Relaxed structures from a DFT study of these cases:
- an O vacancy with 2 N in place of 2 O beside it near the interface of amorphous Al2O3 on amorphous InGaZnO4
- an O vacancy near the interface of amorphous Al2O3 on amorphous InGaZnO4

They can include metastable forms and reference structures, such as a clean host or a free molecule. Learned potentials proposed many of the starting structures, and made any amorphous part.

A periodic cell (Al52Ga20In20N2O155Zn20, charge +2), relaxed in r2SCAN:
269
Lattice="11 0 0 0 11 0 0 0 25.6374" pbc="T T T"
Ga 8.298 3.742 0.344
O 7.605 9.492 0.258
O 0.304 9.927 0.252
In 2.597 3.967 0.536
Zn 6.964 0.248 0.75
Zn 3.59 0.556 0.732
O 5.725 7.18 0.659
Ga 5.717 5.305 1.109
O 8.993 5.316 1.107
In 3.608 7.53 1.102
In 9.442 9.116 1.101
O 5.911 3.244 1.207
In 10.977 6.158 1.207
O 1.426 7.733 1.153
O 3.865 5.397 1.361
O 3.375 9.823 1.627
O 3.123 2.224 1.673
O 9.103 2.687 1.656
Zn 0.012 2.894 1.683
O 0.415 0.972 1.78
Zn 1.497 9.664 1.849
O 0.946 4.478 2.206
O 5.832 0.319 2.39
O 9.665 7.541 2.549
O 8.804 10.616 2.525
Ga 5.822 2.145 2.617
O 6.42 5.57 2.893
Zn 8.463 5.817 2.963
Ga 10.381 0.323 3.149
O 4.351 7.715 3.108
Ga 2.878 2.055 3.468
O 0.413 9.735 3.49
In 4.321 9.908 3.511
Zn 8.881 2.872 3.565
O 1.08 6.721 3.708
O 7.171 2.121 3.879
O 4.62 2.734 3.923
Zn 4.989 4.745 3.998
Ga 1.344 4.88 3.997
Ga 10.766 7.984 3.974
O 2.97 0.404 4.213
In 7.425 10.971 4.231
O 9.362 4.571 4.266
Zn 2.9 7.14 4.263
In 6.083 7.361 4.308
O 1.644 3.017 4.373
O 6.072 9.428 4.501
O 10.1 1.478 4.55
O 3.207 5.213 4.611
O 7.969 6.933 5.021
Zn 1.621 10.218 4.99
O 2.984 8.866 5.101
Ga 5.725 2.469 5.537
Zn 0.12 2.905 5.647
O 6.171 4.284 5.575
O 8.796 10.149 5.608
O 10.691 8.15 5.768
O 0.826 4.898 5.908
O 6.627 0.976 6.029
In 8.302 5.022 5.973
O 5.079 6.832 6.124
In 2.772 4.091 6.418
O 4.133 2.399 6.61
In 8.698 8.283 6.614
In 9.792 0.546 6.731
Zn 0.292 6.538 6.721
O 0.882 10.791 6.691
In 3.915 8.325 6.897
Zn 2.748 0.934 7.004
O 9.689 2.666 7.065
O 1.489 2.542 7.166
O 4.186 10.415 7.298
Zn 5.658 5.391 7.351
O 9.418 6.309 7.384
O 1.796 7.667 7.52
O 6.979 8.851 7.728
Ga 0.815 9.256 7.743
In 6.367 10.874 7.728
O 7.424 4.478 7.814
O 3.984 4.548 8.126
O 8.385 0.468 8.37
O 10.083 9.053 8.367
In 8.029 2.612 8.564
Ga 4.316 2.704 8.583
O 6.003 1.94 8.697
In 0.188 3.084 8.73
Zn 8.555 5.557 9.02
O 4.157 8.329 9.036
O 3.269 1.152 9.05
Ga 3.833 10.232 9.184
O 10.871 1.106 9.347
O 5.854 6.119 9.252
O 1.91 9.747 9.259
Zn 2.209 7.671 9.502
In 6.254 8.168 9.543
O 9.449 3.889 9.666
Zn 1.567 0.535 9.926
O 1.656 3.947 9.924
Ga 9.88 8.048 9.913
O 5.623 10.401 9.886
Ga 4.501 5.263 10.148
O 0.351 7.015 10.123
O 8.234 7.186 10.087
In 9.321 0.225 10.367
O 4.358 3.397 10.456
Zn 5.989 1.399 10.577
O 7.928 1.762 10.691
O 3.025 6.383 10.708
Ga 2.687 3.02 11.214
O 9.697 9.379 11.216
In 0.995 5.447 11.295
O 2.099 1.334 11.575
In 9.15 3.069 11.773
Zn 7.357 6.517 11.781
O 3.397 9.299 11.765
O 5.245 5.867 11.905
Ga 4.164 7.472 11.886
O 5.93 8.361 11.957
O 0.052 3.596 12.105
O 7.936 4.746 12.127
Zn 5.085 10.24 12.178
O 5.223 1.121 12.273
O 10.049 0.937 12.461
O 2.518 4.162 12.693
Ga 0.861 1.075 12.889
Ga 9.819 8.882 12.998
O 8.307 7.735 13.194
Zn 4.144 4.962 13.337
O 0.461 5.695 13.318
O 0.567 8.277 13.327
Ga 2.318 9.101 13.284
O 3.282 7.342 13.481
Al 7.244 4.236 13.626
Ga 5.981 1.935 13.691
O 5.558 3.73 13.728
Al 0.897 3.998 13.662
N 7.889 2.464 13.79
Ga 6.703 8.43 13.775
O 1.497 10.679 13.882
O 6.312 10.183 14.045
O 1.015 2.314 14.169
Al 0.664 6.912 14.499
O 9.512 9.924 14.487
In 9.199 1.006 14.626
N 7.42 5.535 14.897
O 3.111 9.245 15.094
O 5.775 7.59 15.235
O 4.114 5.694 15.293
Al 3.609 7.517 15.305
O 5.361 1.409 15.401
O 0.883 4.334 15.532
O 10.241 7.216 15.479
O 1.966 6.767 15.644
Al 1.894 10.416 15.646
Al 6.195 10.867 15.666
O 3.077 3.329 15.839
Al 5.781 5.716 15.849
Al 1.323 2.539 15.928
Al 8.701 6.453 15.874
Al 9.847 8.942 15.938
Al 2.506 5.035 16.009
O 10.355 2.083 16.121
O 7.844 0.224 16.226
O 8.237 8.18 16.333
O 2.053 0.99 16.356
Al 4.581 2.69 16.421
O 0.416 9.654 16.408
O 5.677 4.09 16.72
O 5.552 9.69 16.793
O 8.828 4.964 16.887
Al 9.472 3.308 16.951
Al 6.575 8.186 16.958
O 7.831 2.697 17.332
O 3.956 7.647 17.265
O 6.628 6.331 17.402
Al 7.166 4.332 17.625
O 2.706 10.141 17.696
Al 7.839 1.011 17.812
O 2.551 5.206 17.796
Al 4.187 9.299 17.838
O 4.225 1.894 17.952
O 1.357 2.639 18.055
Al 0.959 9.546 18.129
Al 2.55 1.026 18.157
Al 2.781 6.858 18.339
O 1.371 7.862 18.519
O 10.014 3.356 18.625
O 6.418 0.441 18.661
O 9.337 0.745 18.73
Al 1.339 4.315 18.73
O 6.82 8.464 18.727
O 10.24 9.036 18.698
O 0.872 0.221 18.882
Al 10.859 1.794 18.899
O 0.109 5.572 18.881
Al 7.237 6.744 19.162
O 7.495 4.704 19.329
O 8.989 6.714 19.278
Al 10.734 7.336 19.274
Al 9.453 4.934 19.387
Al 5.071 1.463 19.506
O 4.567 9.296 19.622
Al 9.497 10.257 19.716
Al 6.385 9.919 19.827
O 3.288 0.842 19.928
O 3.484 6.702 19.957
O 1.989 4.215 20.401
O 5.973 6.35 20.353
O 5.982 2.765 20.462
O 7.994 10.192 20.544
O 0.489 1.925 20.572
Al 1.029 0.171 20.785
Al 6.154 4.588 20.83
Al 4.877 7.734 20.756
O 2.059 9.694 20.842
O 5.544 0.314 20.905
O 0.147 7.375 21.002
Al 3.763 10.404 20.992
O 9.814 4.655 21.072
Al 3.013 5.486 21.141
O 10.456 10.413 21.14
O 6.239 8.747 21.448
Al 1.383 3.002 21.573
O 4.421 4.553 21.685
Al 6.599 1.624 21.845
Al 1.672 8.145 21.803
Al 0.105 5.757 21.937
O 3.655 8.266 22.006
O 1.887 6.29 22.223
Al 7.606 9.602 22.171
O 8.263 2.324 22.279
O 7.198 4.853 22.326
Al 8.849 4.158 22.475
O 1.068 0.419 22.586
O 2.755 2.425 22.557
O 0.562 4.018 22.713
O 3.891 10.893 22.804
Al 10.627 10.237 22.924
O 6.998 0.09 23.027
Al 4.185 3.361 22.979
O 9.079 9.069 23.017
O 5.638 2.379 23.163
O 9.823 5.937 23.177
O 0.767 8.821 23.291
Al 2.52 0.831 23.373
O 5.035 6.443 23.577
Al 6.588 5.77 23.735
Al 4.174 7.923 23.65
Al 9.301 7.467 23.822
Al 5.374 10.828 23.791
Al 8.721 1.703 23.9
O 10.028 0.532 24.208
O 9.343 3.526 24.216
O 7.596 7.169 24.217
O 5.404 9.118 24.268
Al 0.122 3.955 24.388
O 4.099 3.486 24.736
O 2.859 8.07 24.781
O 2.181 0.551 25.03
Al 1.071 8.395 25.042
Al 5.748 2.645 25.063
O 6.716 4.607 25.106
O 7.537 1.952 25.218
Al 6.595 8.232 25.238
O 5.229 0.814 25.271
O 1.023 5.172 25.258
O 10.284 7.681 25.283
O 0.599 2.588 25.385
Al 0.47 0.758 25.546

A periodic cell (Al52Ga20In20N2O155Zn20, charge +2), relaxed in r2SCAN:
269
Lattice="11 0 0 0 11 0 0 0 25.6374" pbc="T T T"
O 0.271 9.938 0.226
Ga 8.252 3.735 0.346
O 7.579 9.492 0.252
In 2.557 3.974 0.509
O 5.664 7.167 0.563
Zn 6.925 0.256 0.704
Zn 3.553 0.571 0.703
O 8.957 5.325 1.044
Ga 5.686 5.311 1.076
In 3.57 7.533 1.072
O 1.399 7.742 1.107
In 9.424 9.122 1.09
O 5.929 3.258 1.19
In 10.949 6.157 1.155
O 3.834 5.401 1.329
O 3.118 2.243 1.632
O 9.066 2.655 1.626
O 3.381 9.821 1.574
Zn 10.969 2.905 1.663
O 0.408 0.985 1.753
Zn 1.502 9.686 1.794
O 0.929 4.483 2.17
O 5.834 0.33 2.351
O 9.692 7.527 2.507
O 8.826 10.586 2.548
Ga 5.855 2.149 2.601
O 6.422 5.593 2.842
Zn 8.468 5.809 2.911
Ga 10.401 0.324 3.137
O 4.378 7.734 3.06
Ga 2.909 2.07 3.429
O 0.453 9.742 3.444
In 4.368 9.922 3.449
Zn 8.904 2.862 3.546
O 1.155 6.736 3.653
O 7.191 2.107 3.875
O 4.647 2.739 3.899
Ga 1.388 4.896 3.95
Ga 10.823 7.979 3.904
Zn 5.033 4.745 3.983
O 3.013 0.409 4.141
O 9.375 4.581 4.211
O 1.692 3.038 4.346
Zn 2.953 7.164 4.266
In 6.106 7.371 4.266
In 7.467 10.979 4.257
O 10.138 1.491 4.525
O 6.107 9.435 4.469
O 3.255 5.234 4.588
Zn 1.68 10.22 4.92
O 7.996 6.961 4.97
O 3.063 8.891 5.091
Ga 5.769 2.473 5.52
O 6.209 4.284 5.538
Zn 0.147 2.922 5.611
O 8.842 10.194 5.64
O 10.758 8.178 5.686
O 0.864 4.919 5.853
In 8.319 5.043 5.913
O 6.627 0.964 6.034
O 5.152 6.846 6.116
In 2.808 4.104 6.374
O 4.175 2.428 6.609
Zn 0.361 6.577 6.64
In 8.747 8.302 6.559
O 1.008 10.831 6.636
In 9.882 0.545 6.789
In 4.032 8.372 6.879
Zn 2.785 0.963 6.994
O 9.72 2.673 7.036
O 1.528 2.589 7.144
O 9.484 6.347 7.282
O 4.259 10.453 7.309
Zn 5.713 5.426 7.365
O 1.898 7.668 7.479
Ga 0.966 9.277 7.652
O 7.467 4.522 7.769
O 7.056 8.859 7.803
In 6.435 10.892 7.769
O 4.004 4.566 8.131
O 10.211 9.104 8.186
O 8.417 0.521 8.373
Ga 4.365 2.703 8.573
In 8.087 2.683 8.578
O 6.064 1.997 8.726
In 0.205 3.109 8.689
Zn 8.674 5.57 8.908
O 3.296 1.187 9.048
O 4.241 8.351 9.023
O 10.942 1.091 9.201
O 1.985 9.749 9.24
Ga 3.904 10.254 9.185
O 5.881 6.084 9.35
Zn 2.312 7.674 9.481
O 9.535 3.98 9.631
In 6.324 8.116 9.615
Ga 10.041 8.095 9.705
Zn 1.597 0.536 9.894
O 1.691 3.91 9.935
O 8.425 7.191 9.948
Ga 4.412 5.255 10.008
O 0.447 6.987 10.034
O 5.635 10.493 9.951
In 9.396 0.296 10.308
O 4.37 3.432 10.475
Zn 6.085 1.442 10.617
O 8.035 1.847 10.689
O 3.104 6.397 10.742
O 9.764 9.386 10.963
Ga 2.727 2.975 11.209
In 0.91 5.355 11.207
O 2.139 1.292 11.578
Zn 8.427 6.708 11.79
O 5.974 8.274 11.808
O 3.487 9.317 11.832
Ga 4.221 7.434 11.979
In 8.912 3.136 12.083
O 10.906 3.441 12.074
O 7.888 4.974 12.193
Zn 4.987 10.463 12.214
O 5.113 5.768 12.27
O 10.248 0.373 12.42
O 5.344 1.33 12.352
O 2.359 4.049 12.723
Ga 10.062 9.424 12.833
Ga 0.919 1.005 12.901
O 8.586 8.113 13.03
Al 6.481 5.147 13.182
O 0.293 5.631 13.188
O 0.589 8.359 13.225
Ga 2.364 9.11 13.299
Ga 6.883 8.597 13.427
Zn 3.889 4.774 13.53
O 3.185 7.339 13.501
Al 0.711 3.91 13.625
Ga 6.226 2.11 13.784
N 8.076 2.409 13.896
O 5.586 3.844 13.945
O 6.215 10.194 13.939
O 1.619 10.688 13.947
O 0.76 2.225 14.201
Al 0.528 6.922 14.29
O 9.589 9.947 14.578
In 9.191 0.943 14.775
N 6.941 6.169 14.764
O 6.236 7.533 14.892
O 3.125 9.205 15.155
O 10.118 7.117 15.296
Al 3.331 7.466 15.34
O 5.35 1.416 15.393
O 4.017 5.758 15.379
O 0.73 4.25 15.512
O 1.744 6.681 15.536
Al 6.108 10.825 15.586
Al 1.918 10.373 15.717
O 3.007 3.348 15.768
Al 8.555 6.447 15.787
Al 1.222 2.478 15.948
Al 9.902 8.835 15.889
Al 2.319 5.008 16.011
Al 5.621 5.601 16.021
O 7.733 0.083 16.245
O 10.372 1.95 16.332
O 2.063 0.982 16.353
Al 4.481 2.63 16.401
O 0.454 9.531 16.425
O 8.35 8.138 16.459
O 8.581 4.867 16.637
O 5.511 9.548 16.68
Al 9.402 3.29 16.842
O 5.588 4.03 16.828
Al 6.712 8.266 17.013
O 3.799 7.598 17.227
O 7.799 2.571 17.292
O 6.483 6.45 17.369
Al 7.131 4.135 17.638
O 2.684 10.118 17.693
Al 7.753 0.902 17.803
O 2.444 5.194 17.778
Al 4.153 9.232 17.794
O 4.145 1.88 17.957
O 1.318 2.642 18.028
Al 2.495 1.004 18.17
Al 0.925 9.509 18.171
Al 2.715 6.818 18.386
O 9.928 3.392 18.534
O 6.306 0.376 18.637
O 1.316 7.822 18.555
O 9.253 0.708 18.726
Al 1.265 4.287 18.747
O 10.212 9.024 18.748
O 0.816 0.222 18.822
Al 10.765 1.784 18.772
O 6.852 8.491 18.766
O 0.058 5.557 18.913
Al 7.177 6.718 19.128
O 8.929 6.672 19.228
O 7.441 4.681 19.272
Al 10.664 7.319 19.288
Al 9.403 4.912 19.393
Al 4.99 1.418 19.51
O 4.528 9.236 19.585
Al 9.426 10.245 19.729
O 3.216 0.793 19.936
Al 6.321 9.903 19.855
O 3.453 6.661 19.975
O 5.932 6.322 20.322
O 5.938 2.734 20.425
O 1.944 4.196 20.398
O 0.408 1.944 20.48
O 7.927 10.223 20.566
Al 0.961 0.196 20.732
Al 6.088 4.559 20.817
Al 4.847 7.698 20.772
O 1.945 9.673 20.773
O 5.479 0.284 20.905
O 0.05 7.36 21.019
Al 3.674 10.313 20.999
O 9.748 4.631 21.069
O 10.395 10.441 21.131
Al 2.96 5.455 21.156
O 6.202 8.723 21.445
Al 1.307 2.968 21.547
O 4.376 4.518 21.663
Al 6.56 1.597 21.822
Al 1.58 8.151 21.776
Al 0.049 5.74 21.935
O 3.603 8.364 21.953
O 1.839 6.309 22.201
Al 7.556 9.595 22.181
O 8.211 2.318 22.259
O 7.138 4.843 22.295
O 1.019 0.464 22.528
O 2.699 2.428 22.531
Al 8.782 4.146 22.471
O 0.521 4.016 22.686
O 3.826 10.889 22.793
Al 10.58 10.26 22.904
O 6.953 0.088 23.018
Al 4.138 3.332 22.957
O 9.041 9.071 23.004
O 5.587 2.349 23.131
O 9.768 5.924 23.171
Al 2.465 0.838 23.345
O 0.732 8.858 23.264
O 4.994 6.505 23.396
Al 4.133 7.98 23.602
Al 6.519 5.792 23.688
Al 9.255 7.464 23.804
Al 5.32 10.861 23.768
Al 8.684 1.708 23.88
O 9.993 0.541 24.185
O 9.3 3.517 24.19
O 7.541 7.183 24.174
O 5.37 9.147 24.243
Al 0.074 3.958 24.363
O 4.067 3.496 24.707
O 2.822 8.078 24.734
O 2.135 0.556 25.001
Al 5.718 2.665 25.039
O 6.647 4.613 25.048
Al 1.036 8.41 25.01
O 7.494 1.955 25.186
O 0.993 5.178 25.211
O 10.254 7.691 25.247
Al 6.562 8.254 25.208
O 5.187 0.836 25.25
O 0.563 2.598 25.36
Al 0.432 0.771 25.533

A periodic cell (Al52Ga20In20N2O155Zn20, charge +3, net moment 1 μB), relaxed in r2SCAN:
269
Lattice="11 0 0 0 11 0 0 0 25.6374" pbc="T T T"
Ga 8.276 3.713 0.073
O 7.601 9.454 0.229
O 0.324 9.961 0.226
In 2.599 3.995 0.483
O 5.759 7.162 0.642
Zn 3.508 0.592 0.713
Zn 6.802 0.101 0.775
O 9.03 5.219 1.113
Ga 5.713 5.288 1.095
In 3.648 7.553 1.075
O 1.469 7.769 1.143
In 9.451 9.149 1.098
O 5.827 3.217 1.165
In 0.052 6.195 1.242
O 3.865 5.415 1.329
Zn 0.044 2.955 1.572
O 9.078 3.029 1.634
O 3.379 9.855 1.607
O 0.247 1.038 1.688
O 3.031 2.251 1.655
Zn 1.501 9.684 1.822
O 0.93 4.503 2.226
O 5.79 0.316 2.414
O 9.668 7.523 2.543
O 8.789 10.616 2.529
Ga 5.854 2.15 2.594
O 6.442 5.568 2.869
Zn 8.46 5.843 2.997
Ga 10.375 0.336 3.133
O 4.374 7.748 3.091
Ga 2.902 2.082 3.462
O 0.413 9.759 3.466
In 4.309 9.93 3.511
Zn 8.908 2.909 3.602
O 1.095 6.749 3.685
O 7.228 2.09 3.812
O 4.657 2.732 3.906
Zn 5.028 4.754 3.999
Ga 1.365 4.907 4
Ga 10.768 7.997 3.972
O 2.941 0.418 4.19
Zn 2.918 7.167 4.243
In 7.435 10.961 4.246
O 9.379 4.607 4.279
In 6.085 7.387 4.321
O 1.694 3.052 4.389
O 10.118 1.507 4.523
O 6.053 9.454 4.533
O 3.241 5.244 4.583
O 7.978 6.962 5.022
Zn 1.611 10.223 5
O 2.988 8.881 5.111
Ga 5.762 2.48 5.534
Zn 0.157 2.919 5.632
O 6.219 4.283 5.556
O 8.815 10.149 5.623
O 10.717 8.168 5.764
O 0.861 4.922 5.91
O 6.706 1.013 6.034
In 8.303 5.051 5.984
O 5.107 6.854 6.142
In 2.819 4.103 6.381
O 4.176 2.393 6.59
In 8.737 8.288 6.648
In 9.805 0.554 6.729
Zn 0.333 6.564 6.725
O 0.886 10.796 6.711
In 3.937 8.35 6.905
Zn 2.786 0.948 7.011
O 1.54 2.544 7.14
O 9.732 2.662 7.066
O 4.222 10.457 7.298
Zn 5.668 5.426 7.391
O 9.449 6.325 7.38
O 1.819 7.686 7.568
In 6.423 10.896 7.734
O 7.458 4.492 7.836
O 7.037 8.873 7.781
Ga 0.853 9.281 7.794
O 3.998 4.556 8.086
O 8.441 0.482 8.409
O 10.145 9.016 8.449
Ga 4.385 2.739 8.541
In 8.078 2.634 8.576
O 6.062 1.947 8.679
In 0.24 3.073 8.678
Zn 8.57 5.61 9.016
O 4.215 8.372 9.031
O 3.308 1.212 9.091
Ga 3.883 10.278 9.179
O 5.942 6.141 9.31
O 1.97 9.789 9.276
O 10.913 1.14 9.429
Zn 2.293 7.709 9.548
In 6.301 8.198 9.599
O 9.541 3.937 9.655
O 5.658 10.447 9.908
Zn 1.609 0.547 9.985
Ga 9.989 8.053 10.025
O 1.547 3.841 10.07
O 8.333 7.19 10.17
Ga 4.662 5.285 10.288
O 0.485 7.056 10.331
In 9.352 0.259 10.426
O 4.473 3.419 10.412
Zn 6.051 1.463 10.582
O 7.993 1.837 10.737
O 3.159 6.418 10.732
Ga 2.822 2.967 11.171
O 9.82 9.426 11.323
In 1.236 5.452 11.416
O 2.134 1.34 11.647
In 9.334 3.221 11.667
Zn 7.448 6.441 11.825
O 3.377 9.295 11.776
O 5.333 5.908 12.025
Ga 4.225 7.503 11.962
O 5.941 8.436 11.953
O 7.82 4.579 12.103
Zn 5.067 10.279 12.125
O 5.156 1.17 12.222
O 10.1 1.242 12.468
O 2.603 4.207 12.501
O 10.702 4.482 12.616
Ga 0.913 1.119 12.973
Ga 9.874 8.765 13.069
O 8.305 7.703 13.205
Ga 2.326 9.084 13.297
Zn 4.094 4.983 13.385
O 0.605 8.039 13.399
O 3.314 7.381 13.552
Ga 5.836 1.905 13.707
Al 7.189 4.187 13.658
O 5.502 3.717 13.805
Ga 6.725 8.493 13.761
O 1.372 10.614 13.888
N 7.77 2.362 13.964
O 6.303 10.248 14.029
Al 0.5 4.078 14.117
O 0.947 2.409 14.228
O 1.48 5.458 14.419
O 9.534 9.863 14.506
In 9.186 0.925 14.725
N 7.434 5.535 14.896
Al 0.841 7.022 14.86
O 3.202 9.358 15.042
O 5.77 7.656 15.212
O 4.143 5.76 15.315
O 5.233 1.425 15.412
Al 3.772 7.652 15.357
O 10.259 7.18 15.6
Al 1.917 10.399 15.663
Al 6.13 10.905 15.664
O 2.877 3.429 15.83
O 0.077 4.028 15.91
Al 2.541 5.189 15.922
Al 5.8 5.732 15.884
Al 8.668 6.449 15.974
Al 9.822 8.938 16.032
Al 1.185 2.444 16.065
O 2.123 7.102 16.052
O 7.786 0.179 16.235
O 2.121 0.983 16.312
O 10.331 1.728 16.321
O 8.204 8.191 16.331
Al 4.435 2.759 16.398
O 0.444 9.61 16.386
O 5.657 4.082 16.724
Al 9.655 3.361 16.842
O 5.525 9.75 16.805
O 8.76 4.965 16.955
Al 6.524 8.227 16.96
O 7.934 2.669 17.228
O 4.126 7.688 17.321
O 6.624 6.384 17.377
Al 7.192 4.217 17.61
O 2.44 5.208 17.718
O 2.69 10.118 17.672
Al 7.847 1.017 17.796
O 4.167 1.935 17.931
Al 4.2 9.341 17.881
O 1.342 2.577 18.031
Al 0.941 9.531 18.122
Al 2.534 1.009 18.154
Al 2.729 6.899 18.172
O 10.06 3.369 18.606
O 1.341 7.885 18.587
O 10.171 9.027 18.607
O 6.408 0.478 18.674
Al 1.241 4.296 18.661
O 6.806 8.5 18.729
O 9.284 0.727 18.788
O 0.851 0.191 18.863
Al 10.808 1.752 18.857
O 0.064 5.59 18.921
Al 7.204 6.759 19.121
O 7.451 4.656 19.312
O 8.942 6.713 19.281
Al 10.69 7.338 19.28
Al 9.406 4.927 19.379
Al 5.03 1.461 19.461
O 4.561 9.329 19.644
Al 9.455 10.217 19.703
O 3.481 6.698 19.828
Al 6.375 9.931 19.842
O 3.305 0.805 19.894
O 1.979 4.171 20.298
O 5.965 6.357 20.328
O 5.912 2.775 20.408
O 0.457 1.893 20.544
O 7.976 10.168 20.576
Al 4.838 7.72 20.696
Al 0.982 0.151 20.774
Al 6.11 4.598 20.765
O 2.036 9.694 20.839
O 5.545 0.318 20.934
Al 2.991 5.471 20.992
O 0.074 7.4 21.006
Al 3.731 10.376 21
O 9.71 4.667 21.107
O 10.441 10.342 21.111
Al 1.378 2.995 21.503
O 6.202 8.733 21.455
O 4.388 4.558 21.627
Al 6.499 1.657 21.743
Al 1.643 8.121 21.762
Al 0.106 5.75 21.899
O 3.64 8.254 21.964
O 1.898 6.285 22.092
O 8.188 2.169 22.221
Al 7.599 9.514 22.17
O 7.15 4.759 22.279
Al 8.732 3.914 22.37
O 2.752 2.39 22.47
O 1.024 0.391 22.581
O 0.602 4.031 22.638
O 3.858 10.869 22.81
Al 4.151 3.358 22.917
Al 10.618 10.176 22.894
O 9.078 9.015 23.005
O 7.063 0.03 23.126
O 5.594 2.328 23.13
Al 2.482 0.84 23.339
O 10.135 6.008 23.328
O 0.763 8.788 23.288
O 5.064 6.439 23.558
Al 4.175 7.902 23.601
Al 6.601 5.732 23.676
Al 8.4 1.242 23.773
Al 9.378 7.451 23.846
Al 5.344 10.796 23.779
O 9.259 3.695 24.092
O 9.926 0.426 24.153
O 7.651 7.099 24.184
O 5.423 9.086 24.231
Al 0.027 4.135 24.28
O 4.068 3.466 24.679
O 2.881 8.077 24.756
O 2.121 0.661 25.005
Al 5.69 2.611 25.042
Al 1.092 8.411 25.035
O 6.678 4.594 25.074
O 7.512 1.929 25.172
Al 6.62 8.173 25.18
O 5.194 0.778 25.264
O 0.412 2.654 25.267
O 1.048 5.19 25.274
O 10.275 7.706 25.36
Al 0.375 0.816 25.454
